Relaxed point defects in MgMoO4 (C2/m)

Each is one defect in a periodic cell, named by the atoms that it adds and removes. Nearby atoms may have rearranged, and its site needn't be the most stable one. Unless it was free, the lattice is the bulk crystal's, which may come from another functional.

One interstitial Cd atom (CdMg16Mo16O64, charge +2), loosely relaxed in r2SCAN:
97
Lattice="-8.2762 0 -6.6548 2.0125 -9.2765 -6.7479 -2.0125 -9.2765 6.7479" pbc="T T T"
O -6.384 -10.742 -11.408
O -6.456 -7.895 -11.314
Mg -4.895 -9.277 -11.005
Mo -7.196 -11.47 -9.97
O -5.977 -12.557 -9.344
O -6.024 -5.989 -9.296
O -5.639 -9.602 -9.111
Mo -5.33 -9.383 -7.37
O -4.435 -7.921 -7.103
O -4.475 -13.941 -6.952
O 0.64 -9.308 -6.98
O -4.471 -4.632 -6.992
O -4.473 -10.784 -6.84
Mg -3.127 -12.273 -6.685
Mg -8.248 -7.684 -6.682
Mg -3.099 -6.379 -6.732
O -1.822 -10.734 -6.576
O -6.921 -15.405 -6.481
O -6.962 -12.517 -6.5
O -6.826 -6.204 -6.469
O -7.148 -3.415 -6.463
O -6.891 -9.325 -6.402
O -1.794 -7.867 -6.346
Mo -6.027 -4.719 -6.085
Mo -6.091 -13.946 -6.042
Mo -0.941 -9.345 -6.036
Cd -8.646 -4.682 -4.812
O -3.411 -6.05 -4.708
O -3.387 -3.273 -4.693
O -3.264 -15.372 -4.634
O -3.243 -12.502 -4.637
O -8.457 -10.707 -4.569
O -8.413 -7.856 -4.645
Mg -1.804 -4.672 -4.366
O -5.876 -13.931 -4.304
Mg -1.785 -13.945 -4.27
O -0.683 -9.512 -4.297
Mg -6.902 -9.314 -4.253
O -6.087 -4.688 -4.31
O -0.04 -12.624 -4.11
O -5.322 -8.022 -4.053
O -0.248 -5.989 -4.082
O -5.358 -1.33 -4.073
O -5.412 -17.205 -4.003
O -5.413 -10.687 -4.028
Mo 1 -6.953 -3.361
Mo -4.128 -2.323 -3.357
Mo -4.131 -16.257 -3.312
Mo -4.127 -11.618 -3.323
Mo -4.121 -6.992 -3.343
Mo -9.243 -7.131 -3.212
O -2.815 -7.902 -2.654
O -2.831 -1.396 -2.678
O -2.937 -17.269 -2.56
O -8.055 -12.621 -2.55
O -2.946 -10.588 -2.576
O -8.041 -5.997 -2.616
Mg -6.464 -13.928 -2.385
Mg -1.363 -9.304 -2.386
O -2.383 -4.765 -2.409
O -2.286 -13.927 -2.345
O -7.618 -8.99 -2.346
Mg -6.422 -4.665 -2.287
O -4.925 -15.325 -1.994
O -4.918 -12.539 -1.998
O 0.131 -10.74 -1.993
O 0.182 -7.877 -2.04
O -4.972 -6.107 -2.012
O -4.925 -3.243 -2.016
Mo -2.205 -4.61 -0.689
Mo -2.163 -13.925 -0.592
Mo -7.339 -9.249 -0.609
O -6.54 -10.769 -0.35
O -1.436 -3.109 -0.279
O -1.364 -9.283 -0.23
O -1.314 -15.357 -0.113
O -1.355 -12.468 -0.112
Mg -5.114 -12.217 0.019
O -6.403 -7.91 -0.046
O -1.149 -5.885 -0.034
Mg 0.011 -1.634 -0.043
Mg -0.024 -16.893 0.063
Mg -0.018 -10.981 0.057
Mg -5.142 -6.328 0.062
O -3.723 -7.752 0.2
O -3.786 -13.934 0.288
O -8.908 -9.276 0.348
O -3.744 -4.665 0.289
O -3.885 -10.633 0.36
Mo -2.948 -9.215 0.711
O -2.696 -9.107 2.455
O -2.294 -12.585 2.68
O -2.129 -6.026 2.677
Mo -1.017 -11.64 3.381
Mg -3.379 -9.298 4.37
O -1.794 -10.692 4.703
O -1.879 -7.88 4.777

One interstitial Cd atom (CdMg16Mo16O64, charge -2, atomic moments summing to 1.8 μB), loosely relaxed in r2SCAN:
97
Lattice="-8.2762 0 -6.6548 2.0125 -9.2765 -6.7479 -2.0125 -9.2765 6.7479" pbc="T T T"
O -6.42 -10.749 -11.383
O -6.445 -7.899 -11.371
Mg -4.918 -9.346 -11.021
Mo -7.245 -11.574 -9.967
O -6.021 -5.991 -9.377
O -5.964 -12.488 -9.148
O -5.515 -9.337 -9.083
Mo -5.31 -9.326 -7.335
O 0.637 -9.299 -6.996
O -4.501 -4.639 -7.006
O -4.506 -13.915 -6.903
O -4.485 -10.776 -6.865
O -4.398 -7.917 -6.918
Mg -3.119 -12.267 -6.678
Mg -8.229 -7.568 -6.67
Mg -3.192 -6.287 -6.727
Mg -8.23 -1.713 -6.671
O -1.786 -7.806 -6.553
O -1.844 -10.689 -6.491
O -6.735 -6.215 -6.523
O -6.736 -3.065 -6.533
O -6.972 -15.364 -6.404
O -6.975 -12.471 -6.406
O -6.899 -9.277 -6.401
Mo -0.957 -9.255 -6.078
Mo -6.106 -13.916 -5.997
Mo -6.136 -4.638 -5.953
Cd -8.728 -4.636 -4.932
O -3.269 -6.085 -4.718
O -3.266 -3.2 -4.714
O -3.335 -15.346 -4.643
O -3.336 -12.488 -4.643
O -8.459 -10.658 -4.621
O -8.434 -7.809 -4.63
Mg -1.789 -4.644 -4.377
O -5.891 -13.914 -4.254
Mg -1.797 -13.915 -4.285
Mg -6.927 -9.21 -4.272
O -0.762 -9.214 -4.332
O -5.709 -4.63 -4.204
O -0.239 -5.987 -4.126
O -5.395 -17.257 -4.046
O -0.331 -12.52 -4.009
O -5.392 -10.574 -4.045
O -5.37 -7.876 -4.021
O -5.368 -1.4 -4.024
Mo 1.001 -6.975 -3.405
Mo -4.154 -16.269 -3.332
Mo -4.152 -11.565 -3.33
Mo -4.124 -6.875 -3.329
Mo -4.127 -2.405 -3.332
Mo -9.257 -6.978 -3.22
O -2.91 -17.255 -2.622
O -8.038 -12.57 -2.627
O -2.907 -10.581 -2.621
O -2.894 -7.888 -2.621
O -2.895 -1.394 -2.625
O -2.503 -4.654 -2.518
O -2.421 -13.917 -2.365
Mg -1.348 -9.251 -2.387
O -7.979 -6.066 -2.4
Mg -6.517 -13.917 -2.313
O -7.523 -9.224 -2.335
Mg -6.479 -4.637 -2.312
O 0.195 -7.856 -2.054
O -4.971 -15.36 -2.014
O -4.972 -12.472 -2.013
O 0.144 -10.671 -1.998
O -4.949 -6.051 -1.938
O -4.945 -3.228 -1.938
Mo -2.254 -4.642 -0.753
Mo -2.174 -13.917 -0.631
Mo -7.32 -9.232 -0.586
O -1.37 -6.121 -0.32
O -1.368 -3.162 -0.329
O -1.319 -15.364 -0.193
O -1.324 -12.467 -0.192
O -6.404 -10.637 -0.164
O -1.375 -9.256 -0.246
O -6.5 -7.778 -0.119
Mg -0.003 -16.906 0.005
Mg -5.201 -12.271 0.023
Mg -0.005 -10.927 0.005
Mg -5.132 -6.289 0.07
O -3.794 -10.756 0.199
O -3.772 -13.919 0.266
O -8.911 -9.28 0.344
O -3.86 -7.87 0.254
O -3.774 -4.64 0.354
Mo -2.971 -9.302 0.67
O -2.776 -9.338 2.417
O -2.253 -12.571 2.624
O -2.342 -6.032 2.742
Mo -1.014 -11.583 3.344
Mg -3.363 -9.305 4.359
O -1.818 -10.698 4.691
O -1.866 -7.884 4.747

One interstitial Cd atom (CdMg16Mo16O64, charge -4, atomic moments summing to 1.8 μB), loosely relaxed in r2SCAN:
97
Lattice="-8.2762 0 -6.6548 2.0125 -9.2765 -6.7479 -2.0125 -9.2765 6.7479" pbc="T T T"
O -6.411 -10.754 -11.409
O -6.434 -7.907 -11.381
Mg -4.927 -9.398 -11.03
Mo -7.24 -11.594 -9.969
O -6.011 -5.998 -9.39
O -5.906 -12.429 -9.113
O -5.496 -9.317 -9.083
Mo -5.302 -9.338 -7.335
O 0.623 -9.288 -6.994
O -4.481 -4.637 -7.018
O -4.511 -13.915 -6.884
O -4.482 -10.792 -6.859
O -4.378 -7.941 -6.905
Mg -3.091 -12.282 -6.67
Mg -8.242 -7.542 -6.663
Mg -3.22 -6.267 -6.73
Mg -8.249 -1.738 -6.667
O -1.778 -7.777 -6.584
O -1.876 -10.647 -6.459
O -6.715 -6.253 -6.515
O -6.721 -3.025 -6.521
O -6.976 -15.362 -6.377
O -6.978 -12.47 -6.387
O -6.891 -9.285 -6.407
Mo -0.965 -9.224 -6.075
Mo -6.105 -13.914 -5.982
Mo -6.191 -4.637 -5.948
Cd -8.788 -4.641 -4.928
O -8.414 -7.801 -4.657
O -3.226 -6.091 -4.738
O -3.219 -3.189 -4.736
O -3.364 -15.351 -4.64
O -3.36 -12.485 -4.636
O -8.448 -10.651 -4.634
Mg -1.777 -4.641 -4.373
Mg -1.769 -13.921 -4.294
Mg -6.937 -9.16 -4.281
O -0.773 -9.134 -4.329
O -5.896 -13.907 -4.234
O -5.625 -4.628 -4.161
O -5.414 -17.279 -4.053
O -0.381 -12.473 -4.052
O -5.408 -10.554 -4.057
O -0.224 -5.992 -4.132
O -5.35 -7.851 -4.003
O -5.358 -1.432 -4.008
Mo 1.009 -6.989 -3.41
Mo -4.17 -16.29 -3.339
Mo -4.167 -11.542 -3.34
Mo -4.116 -6.816 -3.332
Mo -4.122 -2.464 -3.336
Mo -9.252 -6.958 -3.223
O -2.922 -17.28 -2.641
O -8.022 -12.553 -2.636
O -2.921 -10.549 -2.643
O -2.897 -7.856 -2.63
O -2.904 -1.421 -2.636
O -2.492 -4.65 -2.544
O -2.413 -13.922 -2.37
Mg -1.338 -9.245 -2.381
O -7.916 -6.128 -2.361
Mg -6.529 -13.915 -2.288
O -7.5 -9.261 -2.333
Mg -6.492 -4.64 -2.331
O -4.975 -15.374 -2.021
O -4.971 -12.456 -2.019
O 0.107 -10.69 -1.98
O 0.207 -7.863 -2.049
O -4.94 -6.045 -1.909
O -4.938 -3.233 -1.907
Mo -2.239 -4.643 -0.743
Mo -2.166 -13.916 -0.631
Mo -7.313 -9.225 -0.585
O -1.442 -6.206 -0.356
O -1.446 -3.076 -0.364
O -1.316 -15.361 -0.175
O -1.32 -12.466 -0.183
O -1.387 -9.266 -0.244
O -6.386 -10.615 -0.142
O -6.495 -7.768 -0.116
Mg 0.002 -16.909 -0.005
Mg -5.227 -12.29 0.02
Mg 0.001 -10.922 -0.005
Mg -5.106 -6.275 0.077
O -3.787 -10.779 0.161
O -3.76 -13.917 0.254
O -8.905 -9.275 0.338
O -3.892 -7.911 0.283
O -3.786 -4.641 0.389
Mo -2.977 -9.331 0.671
O -2.786 -9.42 2.417
O -2.233 -12.568 2.618
O -2.4 -6.098 2.684
Mo -1.003 -11.566 3.34
Mg -3.351 -9.305 4.364
O -1.81 -10.691 4.697
O -1.906 -7.861 4.77

One interstitial Cd atom (CdMg16Mo16O64, charge -3, atomic moments summing to 2.7 μB), loosely relaxed in r2SCAN:
97
Lattice="-8.2762 0 -6.6548 2.0125 -9.2765 -6.7479 -2.0125 -9.2765 6.7479" pbc="T T T"
O -6.396 -10.764 -11.409
O -6.444 -7.903 -11.379
Mg -4.93 -9.376 -11.031
Mo -7.229 -11.593 -9.975
O -6.024 -5.996 -9.382
O -5.894 -12.427 -9.119
O -5.504 -9.319 -9.085
Mo -5.305 -9.333 -7.339
O 0.63 -9.291 -6.993
O -4.515 -4.639 -7.012
O -4.505 -13.915 -6.888
O -4.474 -10.779 -6.864
O -4.391 -7.928 -6.912
Mg -3.105 -12.275 -6.673
Mg -8.235 -7.554 -6.667
Mg -3.21 -6.28 -6.729
Mg -8.238 -1.727 -6.67
O -1.787 -7.794 -6.563
O -1.859 -10.67 -6.48
O -6.726 -6.222 -6.521
O -6.728 -3.058 -6.528
O -6.977 -15.359 -6.385
O -6.978 -12.475 -6.39
O -6.894 -9.279 -6.41
Mo -0.961 -9.243 -6.076
Mo -6.104 -13.916 -5.985
Mo -6.165 -4.638 -5.932
Cd -8.787 -4.639 -4.916
O -8.404 -7.79 -4.658
O -3.265 -6.087 -4.726
O -3.263 -3.195 -4.722
O -3.355 -15.345 -4.638
O -3.353 -12.489 -4.638
O -8.457 -10.654 -4.629
Mg -1.788 -4.643 -4.38
Mg -1.771 -13.916 -4.293
Mg -6.938 -9.179 -4.281
O -0.764 -9.179 -4.331
O -5.895 -13.913 -4.24
O -5.714 -4.631 -4.188
O -5.409 -17.266 -4.05
O -0.357 -12.482 -4.073
O -5.407 -10.567 -4.052
O -0.239 -5.992 -4.126
O -5.343 -7.877 -4.005
O -5.349 -1.402 -4.007
Mo 1 -6.986 -3.409
Mo -4.168 -16.276 -3.336
Mo -4.166 -11.557 -3.336
Mo -4.102 -6.867 -3.319
Mo -4.107 -2.411 -3.322
Mo -9.242 -6.959 -3.227
O -2.924 -17.264 -2.63
O -8.038 -12.563 -2.632
O -2.921 -10.57 -2.631
O -2.875 -7.889 -2.621
O -2.879 -1.391 -2.624
O -2.513 -4.658 -2.549
O -2.411 -13.913 -2.367
Mg -1.325 -9.278 -2.381
O -7.907 -6.125 -2.369
Mg -6.532 -13.916 -2.301
O -7.507 -9.244 -2.335
Mg -6.496 -4.639 -2.303
O 0.201 -7.865 -2.051
O -4.977 -15.362 -2.016
O -4.977 -12.468 -2.015
O 0.116 -10.711 -1.979
O -4.932 -6.049 -1.929
O -4.928 -3.232 -1.929
Mo -2.261 -4.644 -0.766
Mo -2.178 -13.916 -0.628
Mo -7.316 -9.224 -0.588
O -1.384 -6.138 -0.332
O -1.383 -3.147 -0.342
O -1.327 -15.358 -0.175
O -1.328 -12.473 -0.171
O -6.401 -10.626 -0.153
O -1.381 -9.263 -0.242
O -6.489 -7.775 -0.113
Mg -0.002 -16.902 -0.004
Mg -5.22 -12.277 0.019
Mg -0.002 -10.93 -0.002
Mg -5.118 -6.281 0.075
O -3.796 -10.765 0.184
O -3.781 -13.918 0.26
O -8.908 -9.279 0.336
O -3.874 -7.889 0.263
O -3.786 -4.641 0.365
Mo -2.975 -9.314 0.671
O -2.783 -9.376 2.415
O -2.253 -12.566 2.625
O -2.375 -6.075 2.674
Mo -1.013 -11.572 3.34
Mg -3.339 -9.278 4.365
O -1.812 -10.689 4.695
O -1.895 -7.846 4.768

One interstitial Cd atom (CdMg16Mo16O64, charge -1, atomic moments summing to 0.9 μB), loosely relaxed in r2SCAN:
97
Lattice="-8.2762 0 -6.6548 2.0125 -9.2765 -6.7479 -2.0125 -9.2765 6.7479" pbc="T T T"
O -6.435 -10.74 -11.365
O -6.453 -7.895 -11.365
Mg -4.917 -9.318 -11.016
Mo -7.254 -11.57 -9.966
O -6.026 -5.983 -9.369
O -5.996 -12.505 -9.158
O -5.514 -9.32 -9.079
Mo -5.31 -9.311 -7.332
O 0.642 -9.306 -6.994
O -4.499 -4.639 -6.997
O -4.503 -13.916 -6.916
O -4.484 -10.763 -6.871
O -4.403 -7.903 -6.905
Mg -3.137 -12.256 -6.687
Mg -8.218 -7.584 -6.67
Mg -3.177 -6.289 -6.722
Mg -8.221 -1.696 -6.672
O -1.829 -10.709 -6.504
O -1.79 -7.817 -6.543
O -6.745 -6.205 -6.533
O -6.747 -3.074 -6.539
O -6.97 -15.364 -6.414
O -6.972 -12.472 -6.416
O -6.902 -9.276 -6.398
Mo -0.958 -9.267 -6.08
Mo -6.105 -13.917 -6.003
Mo -6.125 -4.638 -5.968
Cd -8.692 -4.64 -4.911
O -3.324 -15.343 -4.651
O -3.324 -12.492 -4.651
O -3.28 -6.079 -4.696
O -3.277 -3.202 -4.696
O -8.465 -10.662 -4.618
O -8.446 -7.817 -4.616
Mg -1.786 -4.64 -4.377
O -5.89 -13.915 -4.261
Mg -1.813 -13.918 -4.281
Mg -6.929 -9.239 -4.267
O -0.766 -9.242 -4.333
O -5.728 -4.633 -4.222
O -0.238 -5.979 -4.123
O -5.385 -17.247 -4.046
O -0.322 -12.532 -3.987
O -5.384 -10.586 -4.046
O -5.381 -7.898 -4.033
O -5.382 -1.383 -4.035
Mo 1 -6.966 -3.401
Mo -4.146 -16.258 -3.331
Mo -4.145 -11.575 -3.332
Mo -4.138 -6.905 -3.336
Mo -4.139 -2.376 -3.338
Mo -9.266 -6.987 -3.218
O -2.903 -17.242 -2.617
O -8.04 -12.573 -2.621
O -2.902 -10.592 -2.618
O -2.907 -7.905 -2.62
O -2.907 -1.377 -2.622
O -2.474 -4.646 -2.487
O -2.424 -13.918 -2.364
Mg -1.356 -9.25 -2.391
O -8.007 -6.051 -2.412
Mg -6.508 -13.916 -2.317
O -7.525 -9.238 -2.331
Mg -6.476 -4.639 -2.317
O 0.183 -7.849 -2.058
O -4.968 -15.355 -2.012
O -4.967 -12.477 -2.012
O 0.164 -10.654 -2.008
O -4.947 -6.051 -1.958
O -4.945 -3.229 -1.957
Mo -2.25 -4.641 -0.744
Mo -2.176 -13.917 -0.63
Mo -7.322 -9.247 -0.583
O -1.339 -6.08 -0.308
O -1.343 -3.198 -0.314
O -1.32 -15.365 -0.2
O -1.322 -12.466 -0.201
O -6.413 -10.654 -0.156
O -1.369 -9.25 -0.246
O -6.497 -7.794 -0.123
Mg -0.005 -16.905 0.01
Mg -5.187 -12.267 0.026
Mg -0.005 -10.928 0.01
Mg -5.15 -6.301 0.061
O -3.8 -10.74 0.205
O -3.842 -7.848 0.241
O -3.773 -13.917 0.275
O -8.915 -9.282 0.349
O -3.768 -4.642 0.316
Mo -2.969 -9.288 0.668
O -2.778 -9.312 2.414
O -2.253 -12.576 2.626
O -2.332 -6.024 2.758
Mo -1.014 -11.59 3.347
Mg -3.37 -9.307 4.356
O -1.829 -10.705 4.689
O -1.85 -7.901 4.741

One interstitial Cd atom (CdMg32Mo32O128), relaxed in r2SCAN:
193
Lattice="-4.0249 0 13.4957 8.2762 9.2765 6.6548 -8.2762 9.2765 -6.6548" pbc="T T T"
Mg -6.917 9.268 -4.255
O -5.375 7.926 -4.023
O -5.379 10.612 -4.028
Mo -4.128 6.95 -3.309
O -7.519 9.249 -2.317
O -4.945 6.059 -1.964
O -4.948 12.499 -1.991
Mo -2.249 13.913 -0.743
Mo -2.165 4.638 -0.607
Mo -7.318 9.267 -0.571
O -1.327 12.499 -0.288
O -1.328 15.329 -0.291
O -1.312 3.193 -0.169
O -1.314 6.085 -0.17
O -1.358 9.298 -0.237
O -6.458 7.833 -0.12
O -6.464 10.715 -0.145
Mg 0.008 1.656 0.012
Mg 0.007 7.622 0.012
Mg -5.16 12.245 0.045
Mg -5.132 6.302 0.069
O -3.808 10.743 0.245
O -3.764 4.638 0.315
O -3.813 7.849 0.252
O -3.77 13.914 0.292
O -8.915 9.274 0.353
Mo -2.957 9.293 0.684
Cd -0.422 13.915 1.729
O -0.18 1.4 2.056
O -5.318 6.056 2.103
O -0.182 7.877 2.056
O -0.183 10.727 2.067
O -5.339 12.5 2.083
O -0.182 17.102 2.067
O 2.399 4.641 2.378
O -2.759 9.291 2.429
Mg 1.358 9.285 2.4
O 2.507 13.919 2.412
Mg -3.794 4.638 2.453
Mg -8.945 9.271 2.494
Mg -3.847 13.915 2.461
O 2.897 7.942 2.626
O 2.899 10.628 2.631
O -2.238 3.3 2.664
O -2.24 5.978 2.664
O -7.397 7.931 2.714
O -7.391 10.607 2.705
O -2.318 12.545 2.787
O -2.319 15.286 2.787
Mo 4.147 11.603 3.346
Mo -0.998 2.318 3.379
Mo -6.153 6.953 3.429
Mo -0.999 6.959 3.379
Mo -6.153 11.593 3.417
Mo -0.989 11.574 3.441
Mo -0.988 16.256 3.441
O 0.253 3.296 4.085
O 0.252 5.98 4.085
O -4.912 7.939 4.141
O -4.904 10.618 4.127
O 0.239 12.525 4.239
O 0.239 15.306 4.241
Mg 1.797 4.639 4.311
O 0.757 9.303 4.338
Mg 1.824 13.916 4.35
O -4.38 4.637 4.39
O -9.531 9.277 4.43
Mg -3.367 9.258 4.364
O -4.435 13.914 4.378
O -1.824 1.426 4.711
O 3.33 6.055 4.664
O -1.824 7.851 4.711
O -1.812 10.643 4.733
O -6.98 12.493 4.742
O 3.33 12.494 4.69
O -1.814 17.186 4.732
O -6.97 6.057 4.76
Mo -4.184 4.638 6.136
Mo 0.958 9.286 6.084
Mo -4.189 13.915 6.112
Mo -9.328 9.287 6.175
O 1.768 4.639 6.448
O 6.919 9.256 6.418
O 1.814 7.839 6.51
O -3.383 9.269 6.502
O 1.817 10.72 6.534
O -3.33 12.467 6.529
O 1.767 13.915 6.481
O -3.33 15.362 6.528
O -3.326 3.197 6.575
O -3.328 6.082 6.574
O -8.434 7.876 6.618
O -8.497 10.745 6.605
Mg 3.117 6.308 6.701
Mg 3.144 12.252 6.724
Mg -2.011 1.662 6.758
Mg -7.179 6.281 6.808
Mg -2.012 7.615 6.757
Mg -2.016 10.932 6.771
Mg -7.158 12.247 6.779
Mg -2.017 16.898 6.77
O -0.683 3.193 6.93
O -0.685 6.083 6.929
O 4.47 7.81 6.901
O 4.462 10.704 6.905
O -5.826 7.81 6.982
O -0.639 9.278 7.008
O -5.845 10.702 6.969
O -0.697 12.47 6.979
O -5.788 13.915 7.033
O -0.698 15.359 6.978
O -5.78 4.638 7.058
O -10.926 9.274 7.111
Mo 5.32 9.261 7.338
Mo 0.166 4.639 7.37
Mo -4.988 9.261 7.419
Mo 0.165 13.915 7.403
O 2.938 6.054 8.738
O -2.19 1.419 8.8
O -2.19 7.857 8.8
O -2.208 10.679 8.792
O -7.347 12.486 8.811
O 2.958 12.497 8.758
O -2.21 17.151 8.791
O -7.303 6.07 8.861
O 0.355 4.64 9.116
Mg -0.668 9.281 9.149
O 5.518 9.265 9.083
Mg -5.816 13.914 9.127
O 0.378 13.916 9.144
Mg -5.801 4.638 9.197
O -4.793 9.267 9.165
O -4.251 3.301 9.422
O -4.253 5.977 9.422
O 0.888 7.948 9.359
O 0.877 10.623 9.369
O -4.279 12.575 9.398
O -4.282 15.256 9.4
Mo -3.013 2.315 10.133
Mo -3.014 6.962 10.133
Mo 2.125 6.961 10.071
Mo -3.03 11.595 10.11
Mo 2.123 11.6 10.084
Mo -3.032 16.235 10.11
Mo -8.158 11.604 10.159
O -1.772 3.297 10.847
O -1.774 5.979 10.847
O 3.375 7.934 10.782
O 3.363 10.613 10.797
O -1.782 12.577 10.801
O -1.785 15.251 10.8
O -6.925 7.946 10.903
O -6.913 10.627 10.873
Mg 4.91 9.296 11.019
O -6.491 13.911 11.021
O -6.386 4.637 11.144
Mg -0.23 4.639 11.057
Mg -5.368 9.277 11.108
O -1.255 9.273 11.085
Mg -0.235 13.915 11.092
O 1.296 6.061 11.397
O -3.843 10.693 11.444
O 1.306 12.497 11.414
O -3.844 17.138 11.444
O -3.84 1.416 11.465
O -3.841 7.862 11.465
Mo -1.053 9.266 12.83
O -0.248 4.639 13.192
O 4.893 9.286 13.157
O -0.249 13.916 13.203
O -0.221 7.808 13.262
O -0.16 10.679 13.271
Mg 1.119 6.307 13.434
Mg -3.967 10.948 13.477
Mg 1.096 12.272 13.462
Mg -3.968 16.882 13.477
O 2.432 7.851 13.625
O 2.449 10.743 13.636
O -2.531 12.375 13.605
O -2.533 15.454 13.6
O -2.699 3.195 13.704
O -2.701 6.081 13.702
O -2.651 9.28 13.765
Mo -1.839 4.639 14.13
Mo 3.288 9.293 14.074
Mo -1.88 13.915 14.172
O 0.929 6.068 15.467
O 0.972 12.482 15.516
O 3.483 9.289 15.82
Mo 0.118 6.951 16.813
O 1.363 7.927 17.528
O 1.35 10.606 17.559
Mg 2.908 9.278 17.763

One interstitial Cd atom (CdMg32Mo32O128, charge +1, atomic moments summing to 0.7 μB), relaxed in r2SCAN:
193
Lattice="-4.0249 0 13.4957 8.2762 9.2765 6.6548 -8.2762 9.2765 -6.6548" pbc="T T T"
Mg -6.919 9.279 -4.267
O -5.382 7.928 -4.034
O -5.385 10.609 -4.017
Mo -4.132 6.959 -3.317
O -7.589 9.108 -2.346
O -4.951 6.063 -1.975
O -4.931 12.513 -2.001
Mo -2.238 13.919 -0.72
Mo -2.172 4.638 -0.615
Mo -7.335 9.226 -0.601
O -6.466 10.686 -0.253
O -1.32 3.193 -0.176
O -1.326 6.087 -0.178
O -1.37 9.292 -0.245
O -1.315 12.52 -0.199
O -1.321 15.321 -0.204
O -6.465 7.809 -0.118
Mg -5.177 12.237 0.025
Mg -5.121 6.303 0.07
O -3.806 10.755 0.228
O -3.774 4.637 0.305
O -3.82 7.873 0.334
O -8.914 9.26 0.346
O -3.771 13.916 0.283
Mo -2.948 9.324 0.705
Cd -0.459 13.877 1.778
O -0.169 10.706 2.002
O -0.188 17.128 2.03
O -0.183 1.405 2.053
O -5.338 6.037 2.093
O -0.185 7.87 2.062
O -5.317 12.483 2.068
Mg -3.805 4.633 2.45
O 2.395 4.637 2.365
Mg 1.355 9.285 2.382
Mg -3.837 13.9 2.441
O 2.43 13.919 2.383
Mg -8.942 9.274 2.493
O -2.705 9.411 2.452
O 2.903 10.624 2.605
O -2.244 3.305 2.663
O -2.265 5.983 2.659
O -7.394 7.934 2.702
O 2.874 7.946 2.655
O -7.385 10.611 2.677
O -2.195 12.532 2.711
O -2.204 15.254 2.715
Mo 4.143 11.598 3.332
Mo -1.002 2.322 3.374
Mo -1.009 6.943 3.372
Mo -6.154 6.952 3.416
Mo -0.982 11.452 3.437
Mo -6.152 11.59 3.405
Mo -0.987 16.327 3.433
O 0.254 3.289 4.083
O 0.243 5.965 4.077
O -4.898 7.928 4.116
O -4.918 10.609 4.129
O 0.228 12.535 4.082
O 0.243 15.286 4.108
Mg 1.799 4.633 4.296
O 0.644 9.535 4.295
Mg 1.842 13.911 4.349
O -4.389 4.634 4.386
O -9.525 9.27 4.429
Mg -3.38 9.253 4.375
O -4.379 13.908 4.361
O -1.819 1.418 4.704
O 3.352 6.032 4.655
O -6.976 6.058 4.748
O -1.806 7.86 4.704
O -6.975 12.495 4.728
O 3.312 12.483 4.674
O -1.862 17.166 4.741
O -1.878 10.667 4.771
Mo 0.923 9.344 6.04
Mo -4.184 4.639 6.129
Mo -4.189 13.92 6.109
Mo -9.326 9.276 6.173
O 1.79 7.872 6.338
O 1.768 4.639 6.438
O 6.902 9.261 6.41
O 1.758 13.911 6.45
O -3.384 9.266 6.51
O -3.34 15.363 6.549
O -3.328 3.195 6.565
O -3.327 6.083 6.561
O -8.463 7.842 6.617
O -8.481 10.724 6.61
O 1.802 10.738 6.562
O -3.341 12.482 6.568
Mg 3.092 6.322 6.678
Mg 3.146 12.256 6.722
Mg -2.013 1.664 6.755
Mg -7.144 6.302 6.796
Mg -2.013 7.613 6.758
Mg -2.042 10.944 6.793
Mg -7.161 12.25 6.772
Mg -2.034 16.896 6.784
O -0.682 3.192 6.925
O -0.681 6.087 6.925
O 4.445 7.815 6.901
O 4.45 10.7 6.917
O -0.697 12.471 6.92
O -0.701 15.359 6.917
O -5.832 7.831 6.975
O -0.639 9.294 7.004
O -5.834 10.722 6.973
O -5.794 13.921 7.018
O -5.783 4.64 7.052
O -10.931 9.275 7.096
Mo 5.308 9.255 7.339
Mo 0.165 4.639 7.361
Mo -4.988 9.275 7.422
Mo 0.154 13.917 7.365
O 2.96 6.057 8.719
O -2.189 1.412 8.795
O -2.187 7.863 8.796
O -2.197 10.692 8.803
O -7.344 12.494 8.814
O 2.946 12.5 8.752
O -2.198 17.138 8.8
O -7.328 6.067 8.851
O 0.369 4.639 9.104
O 5.526 9.234 9.086
Mg -0.663 9.276 9.147
Mg -5.811 13.918 9.118
O 0.347 13.917 9.109
Mg -5.8 4.64 9.193
O -4.79 9.276 9.166
O 0.907 7.947 9.311
O -4.256 3.296 9.412
O -4.257 5.983 9.412
O 0.87 10.625 9.371
O -4.266 12.58 9.397
O -4.269 15.254 9.395
Mo 2.131 6.962 10.05
Mo -3.016 2.313 10.124
Mo -3.016 6.965 10.126
Mo -3.026 11.603 10.119
Mo 2.115 11.605 10.08
Mo -3.028 16.23 10.118
Mo -8.155 11.602 10.156
O -1.773 3.295 10.834
O -1.776 5.98 10.839
O 3.373 7.938 10.768
O 3.356 10.621 10.797
O -1.785 12.583 10.831
O -1.789 15.248 10.831
O -6.931 7.953 10.902
O -6.905 10.635 10.874
Mg -0.232 4.64 11.044
Mg 4.893 9.311 11.022
O -6.423 13.913 11.043
O -6.399 4.636 11.136
Mg -5.371 9.274 11.101
O -1.243 9.267 11.084
Mg -0.228 13.92 11.052
O 1.301 6.069 11.377
O -3.853 10.701 11.447
O 1.294 12.508 11.407
O -3.856 17.13 11.447
O -3.841 1.411 11.455
O -3.843 7.866 11.456
Mo -1.048 9.276 12.827
O -0.247 4.642 13.181
O 4.894 9.285 13.158
O -0.236 13.922 13.195
O -0.201 7.833 13.278
O -0.192 10.718 13.264
Mg 1.115 6.307 13.426
Mg -4.019 1.663 13.497
Mg -4.021 7.612 13.497
Mg -3.987 10.917 13.458
Mg 1.129 12.255 13.451
Mg -3.998 16.918 13.465
O 2.445 7.833 13.621
O 2.441 10.723 13.635
O -2.625 12.442 13.63
O -2.619 15.412 13.638
O -2.698 3.194 13.688
O -2.703 6.081 13.691
O -2.653 9.273 13.746
Mo -1.841 4.638 14.116
Mo 3.29 9.278 14.074
Mo -1.828 13.926 14.125
O 0.928 6.07 15.471
O 0.945 12.498 15.502
O 3.489 9.271 15.818
Mo 0.116 6.956 16.814
O 1.362 7.925 17.536
O 1.351 10.606 17.541
Mg 2.906 9.28 17.753
